Relaxed structures from a DFT study of Ti on Si's site at the Si core of the Frank partial of vacancy type in SiC (P63mc)

They can include metastable forms and reference structures, such as a clean host or a free molecule. Learned potentials proposed many of the starting structures, and made any amorphous part.

The defect in the dipole's cell (C360Si359Ti), relaxed in r2SCAN:
720
Lattice="15.9459 -19.0004 0.0069 16.0182 19.0004 0.1043 0 0 12.3107" pbc="T T T"
C 14.192 -6.487 0.047
C 19.486 -6.546 0.073
Si 15.975 -5.915 0.058
Si 21.24 -5.865 0.074
C 16.027 -4.046 0.099
C 21.256 -3.998 0.095
C 10.709 -3.706 0.068
Si 17.795 -3.433 0.111
Si 12.549 -3.335 0.104
C 8.989 2.863 0.12
Si 21.249 3.992 0.147
C 10.69 5.603 0.117
Si 7.119 5.743 0.066
C 16.011 5.931 0.124
C 21.276 5.853 0.107
Si 12.458 6.374 0.12
Si 17.771 6.572 0.116
C 7.132 7.65 0.064
C 12.47 8.252 0.097
C 17.769 8.465 0.091
Si 10.661 8.68 0.087
Si 15.992 9.079 0.091
C 10.666 10.562 0.065
C 17.874 -1.561 0.151
C 12.692 -1.51 0.188
Si 10.981 -0.87 0.237
Si 16.133 -0.933 0.161
Si 21.361 -0.912 0.151
C 16.127 0.932 0.194
Si 14.39 1.551 0.209
Si 19.541 1.553 0.223
C 14.295 3.41 0.164
C 19.493 3.423 0.157
Si 10.734 3.744 0.155
Si 16.033 4.057 0.154
C 11.044 0.918 0.295
C 21.278 0.918 0.304
Si 9.223 1.023 0.399
Si 6.354 0.231 1.223
C 4.491 -0.357 1.344
C 25.258 0.461 1.345
C 7.997 -3.315 1.406
C 2.626 -2.901 1.443
Si 4.455 -2.305 1.417
Si 0.787 0.322 1.423
C 16.781 -16.755 1.467
C 18.618 -14.204 1.519
C 13.231 -14.039 1.499
Si 15.029 -13.492 1.511
Si 20.412 -13.529 1.547
C 15.04 -11.573 1.541
C 9.73 -11.097 1.517
Si 13.284 -10.822 1.535
C 7.942 -8.384 1.501
Si 11.508 -8.145 1.538
C 6.163 -5.672 1.476
Si 7.969 -5.221 1.462
Si 24.229 -1.104 1.539
C 30.89 -0.307 1.535
Si 27.184 0.531 1.477
C 6.348 2.283 1.478
Si 2.663 2.875 1.468
C 20.415 -11.607 1.573
Si 18.623 -11.016 1.562
C 18.708 -9.136 1.585
C 13.261 -8.928 1.554
C 23.93 -8.75 1.601
Ti 16.828 -8.461 1.569
Si 22.125 -8.308 1.596
C 16.846 -6.469 1.611
C 22.12 -6.438 1.611
C 11.518 -6.263 1.557
Si 18.624 -5.921 1.617
Si 13.338 -5.831 1.592
Si 23.868 -5.712 1.601
C 18.655 -4.05 1.644
C 13.398 -3.982 1.639
C 23.845 -3.892 1.598
Si 20.402 -3.398 1.643
Si 9.816 -3.01 1.61
Si 25.498 -2.977 1.592
C 29.109 -2.934 1.566
C 27.364 2.521 1.561
Si 29.186 3.025 1.573
Si 8.038 3.305 1.632
Si 23.878 3.802 1.577
C 8.03 5.215 1.618
C 23.933 5.649 1.588
Si 25.754 6.005 1.6
Si 9.778 6.095 1.647
Si 20.415 6.51 1.643
C 9.8 7.979 1.629
Si 7.985 8.371 1.606
C 15.124 8.423 1.635
C 20.418 8.393 1.621
Si 23.994 8.726 1.608
Si 13.33 8.941 1.632
Si 18.655 9.079 1.625
C 13.32 10.841 1.608
C 18.641 10.977 1.606
Si 11.512 11.297 1.602
Si 22.2 11.418 1.602
Si 16.858 11.634 1.604
C 11.496 13.213 1.589
C 16.84 13.556 1.582
Si 13.217 14.087 1.58
Si 18.637 14.174 1.575
Si 14.97 16.754 1.553
Si 15.182 -3.413 1.651
C 15.278 -1.55 1.699
C 20.494 -1.539 1.684
Si 13.551 -0.914 1.725
Si 18.733 -0.935 1.695
Si 16.96 1.564 1.733
C 11.68 3.32 1.706
C 16.897 3.44 1.697
C 22.093 3.361 1.691
Si 13.411 3.989 1.698
Si 18.642 4.057 1.692
C 13.372 5.841 1.664
C 18.641 5.933 1.659
Si 15.126 6.536 1.659
C 9.95 -1.179 1.805
C 13.569 0.928 1.758
C 18.698 0.93 1.752
Si 11.829 1.506 1.809
Si 22.168 1.516 1.883
C 8.764 -0.068 2.046
C 7.281 -0.558 2.611
Si 24.478 1.276 2.831
Si 7.179 -2.508 2.9
Si 3.564 0.304 2.916
C 14.039 -16.693 3.003
Si 15.872 -16.101 3.012
C 15.912 -14.176 3.047
Si 12.381 -13.298 3.043
Si 8.844 -7.846 3.04
C 8.831 -5.947 3.018
Si 5.311 -4.946 3.007
C 5.344 -3.002 2.967
C 1.716 -0.326 2.952
C 28.057 -0.27 3.039
C 3.585 2.235 2.998
Si 5.404 2.904 3.027
Si 17.713 -13.561 3.062
C 17.718 -11.641 3.094
C 12.383 -11.383 3.07
Si 15.936 -10.986 3.096
Si 21.27 -10.889 3.122
Si 10.636 -10.567 3.06
C 21.272 -8.998 3.139
C 10.595 -8.675 3.071
Si 14.16 -8.364 3.113
Si 19.495 -8.436 3.136
Si 24.802 -8.042 3.142
C 14.193 -6.485 3.132
C 24.802 -6.171 3.139
Si 10.659 -5.57 3.095
Si 26.522 -5.269 3.135
C 10.709 -3.706 3.145
Si 22.993 -3.317 3.137
C 26.493 -3.338 3.128
Si 28.157 -2.334 3.099
C 23.157 -1.421 3.111
Si 29.958 0.355 3.071
C 24.698 3.094 3.094
Si 26.543 3.326 3.111
C 5.385 4.865 3.081
C 26.601 5.248 3.135
Si 7.119 5.743 3.145
Si 23.074 6.332 3.139
C 7.132 7.65 3.143
C 23.076 8.207 3.145
C 10.666 10.562 3.143
C 21.303 10.849 3.143
C 15.974 10.982 3.147
Si 14.175 11.552 3.142
Si 19.537 11.588 3.141
C 14.147 13.494 3.122
C 19.527 13.508 3.119
Si 15.928 14.188 3.117
C 15.901 16.117 3.095
Si 17.726 16.75 3.083
C 15.881 -9.106 3.198
C 19.487 -6.545 3.152
Si 15.975 -5.912 3.16
Si 21.241 -5.865 3.154
C 16.027 -4.044 3.192
C 21.256 -3.998 3.173
Si 17.795 -3.433 3.19
Si 12.549 -3.335 3.183
C 17.874 -1.56 3.23
Si 16.133 -0.933 3.241
Si 21.361 -0.912 3.23
C 8.989 2.863 3.198
C 14.295 3.41 3.241
C 19.493 3.423 3.235
Si 10.734 3.744 3.233
Si 21.249 3.992 3.225
Si 16.033 4.057 3.232
C 10.69 5.603 3.195
C 16.011 5.931 3.202
C 21.276 5.853 3.184
Si 12.458 6.374 3.198
Si 17.771 6.572 3.194
C 12.47 8.252 3.175
C 17.769 8.465 3.169
Si 10.661 8.68 3.165
Si 21.321 8.958 3.156
Si 15.992 9.079 3.169
C 12.692 -1.51 3.266
Si 10.981 -0.87 3.314
C 16.127 0.932 3.272
Si 14.39 1.551 3.287
Si 19.541 1.553 3.301
C 11.044 0.918 3.373
C 21.278 0.918 3.383
Si 9.223 1.023 3.477
Si 6.354 0.231 4.301
C 4.491 -0.357 4.422
C 25.257 0.461 4.422
C 16.781 -16.755 4.545
Si 7.968 -5.221 4.539
C 7.997 -3.315 4.484
C 2.626 -2.901 4.52
Si 4.455 -2.305 4.494
Si 0.787 0.322 4.501
Si 2.663 2.875 4.546
C 18.618 -14.203 4.597
C 13.23 -14.042 4.577
Si 15.028 -13.497 4.593
Si 20.407 -13.521 4.625
C 15.035 -11.585 4.627
C 9.729 -11.097 4.595
Si 18.609 -10.997 4.64
Si 13.282 -10.823 4.615
C 13.246 -8.929 4.641
C 7.942 -8.384 4.578
Si 11.503 -8.145 4.62
C 11.516 -6.263 4.636
C 6.163 -5.672 4.553
C 29.109 -2.933 4.643
Si 24.229 -1.104 4.617
C 30.89 -0.307 4.613
Si 27.184 0.531 4.555
C 6.349 2.282 4.557
C 27.364 2.52 4.639
Si 14.97 16.754 4.631
C 20.402 -11.59 4.651
C 18.6 -9.096 4.661
C 23.933 -8.749 4.682
Si 16.827 -8.456 4.674
Si 22.129 -8.307 4.679
C 16.843 -6.564 4.687
C 22.122 -6.438 4.69
Si 18.612 -5.936 4.694
Si 13.336 -5.829 4.672
Si 23.868 -5.712 4.679
C 18.647 -4.063 4.721
C 13.396 -3.98 4.719
C 23.846 -3.892 4.676
Si 15.18 -3.409 4.733
Si 20.398 -3.404 4.72
Si 9.816 -3.01 4.688
Si 25.498 -2.977 4.67
Si 29.185 3.024 4.651
Si 8.038 3.305 4.71
Si 23.877 3.802 4.655
C 8.03 5.216 4.697
C 23.932 5.648 4.666
C 13.372 5.84 4.741
C 18.641 5.933 4.736
Si 25.753 6.005 4.678
Si 9.778 6.095 4.725
Si 15.126 6.536 4.737
Si 20.415 6.51 4.721
C 9.8 7.979 4.707
Si 7.985 8.372 4.684
C 15.124 8.423 4.713
C 20.417 8.393 4.699
Si 23.993 8.726 4.685
Si 13.33 8.94 4.709
Si 18.655 9.079 4.703
C 13.32 10.841 4.686
C 18.641 10.977 4.684
Si 11.512 11.297 4.68
Si 22.2 11.418 4.679
Si 16.858 11.634 4.681
C 11.497 13.213 4.667
C 16.84 13.556 4.66
Si 13.217 14.087 4.658
Si 18.637 14.174 4.653
C 15.277 -1.547 4.779
C 20.492 -1.543 4.762
Si 13.55 -0.913 4.803
Si 18.733 -0.935 4.773
C 13.569 0.928 4.836
C 18.697 0.929 4.83
Si 16.96 1.564 4.811
C 11.68 3.321 4.784
C 16.897 3.44 4.774
C 22.093 3.361 4.768
Si 13.411 3.989 4.775
Si 18.642 4.057 4.769
C 9.95 -1.179 4.882
Si 11.829 1.506 4.887
Si 22.168 1.516 4.961
C 8.764 -0.068 5.125
C 7.281 -0.558 5.689
Si 24.478 1.276 5.908
C 5.344 -3.002 6.044
Si 7.179 -2.508 5.978
C 1.716 -0.326 6.03
Si 3.564 0.304 5.994
C 14.039 -16.693 6.081
Si 15.873 -16.101 6.09
C 15.913 -14.178 6.125
Si 17.712 -13.558 6.139
Si 12.38 -13.299 6.121
C 12.38 -11.385 6.148
Si 10.634 -10.567 6.138
Si 8.842 -7.846 6.119
C 8.83 -5.947 6.096
Si 5.311 -4.946 6.084
C 28.057 -0.27 6.116
Si 29.958 0.355 6.149
C 3.585 2.236 6.076
Si 5.404 2.906 6.104
C 17.716 -11.638 6.17
Si 15.94 -10.972 6.166
Si 21.266 -10.886 6.199
C 15.934 -9.075 6.199
C 21.256 -8.997 6.208
C 10.591 -8.675 6.15
Si 14.174 -8.366 6.18
Si 19.477 -8.435 6.207
Si 24.803 -8.042 6.22
C 14.195 -6.487 6.207
C 19.483 -6.547 6.229
C 24.802 -6.171 6.217
Si 15.981 -5.926 6.227
Si 21.238 -5.866 6.231
Si 10.659 -5.569 6.173
Si 26.522 -5.269 6.212
C 10.708 -3.706 6.224
Si 22.992 -3.317 6.214
C 26.493 -3.339 6.206
Si 28.157 -2.334 6.177
C 23.156 -1.421 6.188
C 24.697 3.094 6.172
Si 26.543 3.325 6.188
C 5.383 4.869 6.157
C 26.6 5.247 6.212
Si 7.118 5.744 6.222
Si 23.074 6.332 6.216
C 7.128 7.652 6.22
C 23.076 8.206 6.223
C 17.769 8.465 6.247
Si 10.662 8.68 6.243
Si 21.321 8.959 6.233
Si 15.992 9.079 6.247
C 10.667 10.562 6.222
C 21.302 10.849 6.221
C 15.975 10.982 6.224
Si 14.175 11.552 6.22
Si 19.537 11.588 6.218
C 14.147 13.494 6.2
C 19.527 13.508 6.196
Si 15.928 14.188 6.195
C 15.902 16.117 6.173
Si 17.726 16.75 6.161
C 16.03 -4.056 6.263
C 21.254 -4 6.251
Si 17.795 -3.436 6.267
Si 12.547 -3.334 6.261
C 17.874 -1.563 6.307
C 12.691 -1.51 6.344
Si 16.134 -0.932 6.319
Si 21.36 -0.913 6.307
C 8.989 2.863 6.276
C 14.295 3.41 6.319
C 19.493 3.423 6.313
Si 10.734 3.744 6.31
Si 21.249 3.992 6.303
Si 16.033 4.057 6.31
C 10.69 5.603 6.272
C 16.011 5.931 6.28
C 21.276 5.853 6.262
Si 12.459 6.374 6.275
Si 17.771 6.572 6.271
C 12.47 8.252 6.253
Si 10.98 -0.87 6.392
C 16.127 0.933 6.35
Si 14.391 1.551 6.364
Si 19.541 1.553 6.379
C 11.044 0.918 6.451
C 21.277 0.916 6.46
Si 9.223 1.023 6.554
Si 6.354 0.231 7.378
C 4.491 -0.357 7.499
C 25.257 0.461 7.5
C 16.782 -16.757 7.623
C 6.163 -5.672 7.631
Si 7.968 -5.221 7.617
C 7.997 -3.315 7.561
C 2.626 -2.901 7.598
Si 4.455 -2.305 7.572
Si 0.787 0.322 7.578
Si 27.184 0.531 7.633
C 6.348 2.284 7.634
Si 2.663 2.876 7.623
C 18.617 -14.202 7.674
C 13.231 -14.04 7.654
Si 15.03 -13.492 7.666
Si 20.406 -13.52 7.702
C 15.039 -11.574 7.696
C 20.402 -11.59 7.729
C 9.728 -11.098 7.672
Si 18.608 -10.997 7.717
Si 13.283 -10.824 7.69
C 18.599 -9.097 7.737
C 13.259 -8.931 7.709
Si 16.83 -8.457 7.731
C 7.939 -8.384 7.656
Si 11.508 -8.145 7.693
C 11.518 -6.263 7.712
Si 13.338 -5.83 7.747
Si 25.498 -2.977 7.747
C 29.109 -2.933 7.721
Si 24.229 -1.104 7.694
C 30.89 -0.307 7.691
C 27.364 2.52 7.716
Si 29.186 3.025 7.729
Si 23.877 3.801 7.732
C 23.932 5.648 7.743
C 11.497 13.213 7.744
C 16.84 13.556 7.738
Si 13.217 14.088 7.736
Si 18.637 14.174 7.731
Si 14.97 16.754 7.708
C 23.927 -8.749 7.756
Si 22.121 -8.307 7.752
C 16.845 -6.566 7.76
C 22.12 -6.438 7.766
Si 18.611 -5.936 7.77
Si 23.867 -5.712 7.756
C 18.647 -4.063 7.799
C 13.397 -3.981 7.794
C 23.845 -3.892 7.753
Si 15.182 -3.415 7.806
Si 20.397 -3.404 7.798
Si 9.815 -3.01 7.765
C 20.492 -1.543 7.84
Si 8.038 3.306 7.788
C 22.092 3.361 7.846
Si 18.642 4.057 7.847
C 8.03 5.217 7.774
C 13.373 5.841 7.819
C 18.641 5.933 7.814
Si 25.753 6.004 7.756
Si 9.778 6.095 7.802
Si 15.126 6.536 7.814
Si 20.415 6.51 7.799
C 9.798 7.98 7.784
Si 7.983 8.373 7.761
C 15.124 8.423 7.79
C 20.417 8.393 7.777
Si 23.992 8.726 7.763
Si 13.33 8.941 7.787
Si 18.655 9.079 7.781
C 13.321 10.841 7.763
C 18.641 10.977 7.761
Si 11.513 11.297 7.757
Si 22.199 11.418 7.757
Si 16.858 11.634 7.759
C 15.278 -1.551 7.854
Si 13.55 -0.914 7.88
Si 18.733 -0.936 7.85
C 13.569 0.927 7.913
C 18.697 0.929 7.908
Si 16.96 1.564 7.888
C 11.68 3.32 7.862
C 16.897 3.44 7.852
Si 13.411 3.989 7.853
C 9.949 -1.179 7.96
Si 11.829 1.506 7.964
Si 22.168 1.515 8.038
C 8.763 -0.068 8.202
C 7.281 -0.558 8.766
Si 24.478 1.276 8.986
C 5.344 -3.002 9.122
Si 7.179 -2.508 9.055
C 1.716 -0.326 9.108
Si 3.564 0.304 9.071
C 14.039 -16.694 9.158
Si 15.873 -16.102 9.166
C 15.913 -14.179 9.199
Si 17.712 -13.559 9.216
Si 12.38 -13.299 9.197
C 17.716 -11.639 9.248
C 12.379 -11.386 9.223
Si 15.94 -10.973 9.238
Si 10.634 -10.567 9.214
C 15.932 -9.076 9.248
C 10.59 -8.675 9.222
Si 8.841 -7.846 9.193
C 8.83 -5.947 9.173
Si 10.659 -5.569 9.25
Si 5.311 -4.946 9.162
C 28.057 -0.27 9.194
Si 29.958 0.355 9.227
C 3.585 2.236 9.153
Si 5.403 2.906 9.181
C 24.697 3.094 9.249
C 5.383 4.869 9.234
Si 17.726 16.75 9.239
Si 21.266 -10.886 9.277
C 21.255 -8.997 9.284
Si 14.173 -8.366 9.252
Si 19.476 -8.435 9.281
Si 24.803 -8.042 9.295
C 14.195 -6.487 9.283
C 19.483 -6.547 9.305
C 24.802 -6.171 9.294
Si 15.981 -5.927 9.3
Si 21.237 -5.866 9.308
Si 26.522 -5.269 9.29
C 16.03 -4.056 9.338
C 21.254 -4 9.328
C 10.708 -3.706 9.3
Si 17.795 -3.436 9.344
Si 12.547 -3.334 9.337
Si 22.992 -3.317 9.292
C 26.494 -3.339 9.283
Si 28.157 -2.334 9.255
C 23.156 -1.421 9.266
Si 26.542 3.325 9.266
C 26.599 5.247 9.29
C 10.69 5.603 9.35
Si 7.118 5.744 9.299
C 21.276 5.853 9.34
Si 23.074 6.332 9.294
Si 17.771 6.572 9.349
C 7.128 7.652 9.298
C 23.076 8.206 9.301
C 12.47 8.252 9.33
C 17.769 8.465 9.324
Si 10.662 8.68 9.32
Si 21.321 8.959 9.311
Si 15.992 9.079 9.324
C 10.667 10.562 9.298
C 21.302 10.849 9.299
C 15.975 10.982 9.302
Si 14.175 11.552 9.298
Si 19.537 11.588 9.297
C 14.147 13.494 9.278
C 19.527 13.508 9.274
Si 15.928 14.188 9.273
C 15.902 16.117 9.25
C 17.874 -1.563 9.384
C 12.691 -1.51 9.42
Si 16.134 -0.932 9.394
Si 21.36 -0.913 9.385
C 16.127 0.933 9.427
Si 14.391 1.551 9.442
C 8.989 2.863 9.353
C 14.295 3.41 9.397
C 19.493 3.423 9.39
Si 10.734 3.744 9.388
Si 21.249 3.992 9.38
Si 16.033 4.057 9.387
C 16.011 5.931 9.357
Si 12.459 6.374 9.353
Si 10.98 -0.87 9.469
C 11.044 0.918 9.528
C 21.277 0.917 9.538
Si 19.541 1.553 9.456
Si 9.223 1.023 9.632
Si 6.354 0.231 10.455
C 7.997 -3.315 10.639
Si 4.455 -2.305 10.65
C 4.491 -0.357 10.577
C 25.257 0.46 10.578
C 16.781 -16.755 10.7
C 13.229 -14.043 10.731
Si 15.027 -13.499 10.739
C 7.942 -8.384 10.734
C 6.163 -5.672 10.709
Si 7.969 -5.221 10.695
C 2.626 -2.901 10.676
Si 0.787 0.322 10.656
Si 27.184 0.531 10.71
C 6.349 2.282 10.711
Si 2.663 2.875 10.7
C 18.617 -14.203 10.751
Si 20.406 -13.521 10.78
C 15.034 -11.589 10.763
C 20.402 -11.59 10.807
C 9.729 -11.097 10.75
Si 18.608 -10.998 10.794
Si 13.281 -10.824 10.764
C 18.598 -9.096 10.813
C 13.243 -8.93 10.776
C 23.932 -8.749 10.831
Si 16.823 -8.46 10.788
Si 22.128 -8.307 10.824
Si 11.502 -8.145 10.765
C 16.843 -6.567 10.835
C 22.121 -6.438 10.843
C 11.516 -6.263 10.788
Si 18.611 -5.937 10.847
Si 13.336 -5.829 10.822
Si 23.868 -5.712 10.833
C 23.846 -3.892 10.831
Si 9.816 -3.01 10.843
Si 25.498 -2.977 10.825
C 29.109 -2.933 10.799
Si 24.229 -1.104 10.772
C 30.89 -0.307 10.768
C 27.363 2.519 10.794
Si 29.185 3.023 10.806
Si 23.877 3.802 10.81
C 23.932 5.649 10.821
Si 25.753 6.005 10.833
Si 7.985 8.372 10.838
Si 23.993 8.726 10.841
C 13.32 10.841 10.841
C 18.641 10.977 10.839
Si 11.512 11.297 10.835
Si 22.2 11.418 10.835
Si 16.858 11.634 10.837
C 11.497 13.213 10.822
C 16.84 13.556 10.815
Si 13.217 14.087 10.813
Si 18.637 14.174 10.808
Si 14.97 16.754 10.786
C 18.647 -4.064 10.877
C 13.397 -3.98 10.87
Si 15.18 -3.41 10.879
Si 20.398 -3.404 10.876
C 15.277 -1.548 10.93
C 20.492 -1.543 10.918
Si 18.733 -0.935 10.928
Si 8.038 3.306 10.865
C 11.68 3.321 10.939
C 16.897 3.44 10.93
C 22.093 3.361 10.923
Si 13.411 3.989 10.931
Si 18.642 4.057 10.925
C 8.03 5.216 10.851
C 13.372 5.841 10.897
C 18.641 5.933 10.892
Si 9.778 6.095 10.88
Si 15.126 6.537 10.892
Si 20.415 6.51 10.876
C 9.8 7.979 10.861
C 15.124 8.423 10.868
C 20.417 8.393 10.855
Si 13.33 8.941 10.865
Si 18.655 9.079 10.858
C 9.95 -1.179 11.038
Si 13.55 -0.913 10.957
C 13.569 0.928 10.991
C 18.697 0.929 10.985
Si 11.829 1.506 11.042
Si 16.96 1.564 10.966
Si 22.168 1.516 11.115
C 8.764 -0.068 11.279
C 7.281 -0.558 11.844
Si 7.179 -2.508 12.133
Si 3.564 0.304 12.149
Si 24.478 1.276 12.063
C 14.039 -16.693 12.236
Si 15.872 -16.101 12.245
C 15.872 -9.114 12.243
Si 5.311 -4.946 12.24
C 5.344 -3.002 12.2
C 1.716 -0.326 12.185
C 3.585 2.235 12.231
C 15.912 -14.176 12.277
Si 17.713 -13.561 12.293
Si 12.381 -13.298 12.275
C 17.717 -11.641 12.325
C 12.383 -11.383 12.302
Si 15.932 -10.988 12.304
Si 10.636 -10.567 12.292
C 10.595 -8.675 12.303
Si 14.157 -8.367 12.318
Si 8.844 -7.846 12.273
C 8.831 -5.947 12.251
Si 10.659 -5.57 12.328
Si 28.157 -2.334 12.332
C 23.157 -1.42 12.343
C 28.057 -0.27 12.272
Si 29.958 0.355 12.304
Si 5.404 2.904 12.258
C 24.698 3.094 12.327
Si 26.543 3.325 12.343
C 5.385 4.865 12.31
C 15.902 16.117 12.328
Si 17.726 16.75 12.316
Si 21.27 -10.889 12.354
C 21.271 -8.999 12.353
Si 19.494 -8.437 12.353
Si 24.802 -8.042 12.373
C 24.802 -6.171 12.371
Si 26.522 -5.269 12.367
Si 22.993 -3.317 12.369
C 26.493 -3.339 12.361
C 26.6 5.248 12.368
Si 23.075 6.332 12.372
C 23.076 8.207 12.378
Si 21.321 8.959 12.389
C 21.303 10.849 12.376
C 15.974 10.982 12.38
Si 14.175 11.552 12.375
Si 19.537 11.588 12.374
C 14.147 13.494 12.355
C 19.527 13.508 12.352
Si 15.928 14.188 12.35
